Relaxed structures: InAs0.4375P0.5625/In0.375Al0.625As0.75P0.25 on InP(001)

Each layer is strained to the substrate's lattice, and an alloy is one quasirandom cell.

A superlattice of the two layers (Al13As28In35P20), relaxed in r2SCAN:
96
Lattice="8.3226 0 0 0 8.3226 0 0 0 35.1252" pbc="T T T"
In 4.187 0.012 0.79
In 8.297 0.024 0.824
In 0.034 4.137 0.913
In 4.129 4.149 0.877
P 6.23 0.01 2.303
P 6.231 4.149 2.317
P 2.094 4.164 2.399
As 2.093 8.316 2.351
In 6.206 2.077 3.789
In 6.237 6.242 3.781
In 2.124 2.107 3.876
In 2.084 6.213 3.898
P 4.195 2.084 5.337
As 8.297 2.083 5.349
P 4.198 6.237 5.315
P 8.286 6.236 5.308
In 4.213 4.167 6.799
In 8.27 4.217 6.85
In 4.209 8.316 6.787
In 8.274 8.264 6.838
As 2.096 4.18 8.339
P 6.225 4.179 8.345
As 2.096 8.303 8.324
P 6.225 8.305 8.333
In 6.239 2.078 9.78
In 6.197 6.244 9.83
In 2.08 2.073 9.875
In 2.131 6.25 9.925
As 4.193 2.073 11.399
As 8.288 2.073 11.397
P 4.195 6.25 11.391
As 8.294 6.251 11.389
In 4.186 4.213 12.898
In 8.301 4.168 12.948
In 4.218 8.271 12.924
In 8.264 8.317 12.974
P 2.098 4.183 14.348
P 6.226 4.188 14.414
As 2.097 8.302 14.453
P 6.223 8.293 14.495
In 6.191 2.112 15.876
In 2.131 2.168 15.876
In 2.083 6.152 15.942
In 6.238 6.204 15.975
As 0.002 2.19 17.384
P 4.158 2.195 17.402
P 0.021 6.135 17.44
P 4.14 6.137 17.442
In 4.101 0.021 18.767
Al 0.009 4.188 18.799
Al 4.153 4.151 18.758
In 0.065 8.304 18.801
As 6.231 4.168 20.11
As 2.092 4.073 20.16
As 6.233 8.316 20.24
P 2.094 0.086 20.322
Al 2.086 2.065 21.633
In 6.235 2.107 21.731
In 2.098 6.242 21.679
In 6.224 6.214 21.744
As 0.135 2.075 23.134
As 4.024 2.075 23.162
As 0.021 6.251 23.262
As 4.139 6.251 23.309
Al 0.044 4.13 24.497
Al 4.113 4.125 24.538
Al 0.076 0.035 24.553
Al 4.079 0.04 24.595
As 6.257 0.111 25.827
As 6.257 4.048 25.776
P 2.058 0.005 25.942
As 2.061 4.162 25.901
Al 2.03 2.066 27.219
Al 2.03 6.262 27.23
Al 6.297 2.102 27.258
In 6.284 6.221 27.261
P 0.021 2.163 28.53
As 4.147 2.162 28.518
P 0.128 6.167 28.643
As 4.033 6.171 28.641
Al 0.058 4.13 29.911
In 0.075 0.04 29.994
Al 4.112 4.126 29.991
In 4.088 0.046 30.066
As 6.265 4.15 31.215
As 2.062 4.035 31.389
As 6.264 8.322 31.47
P 2.058 0.113 31.586
Al 2.069 2.074 32.916
In 6.256 2.151 32.915
In 2.063 6.23 32.882
In 6.263 6.158 32.896
As 0.101 2.116 34.384
As 4.063 2.114 34.355
As 4.161 6.208 34.42
As 0.004 6.208 34.469
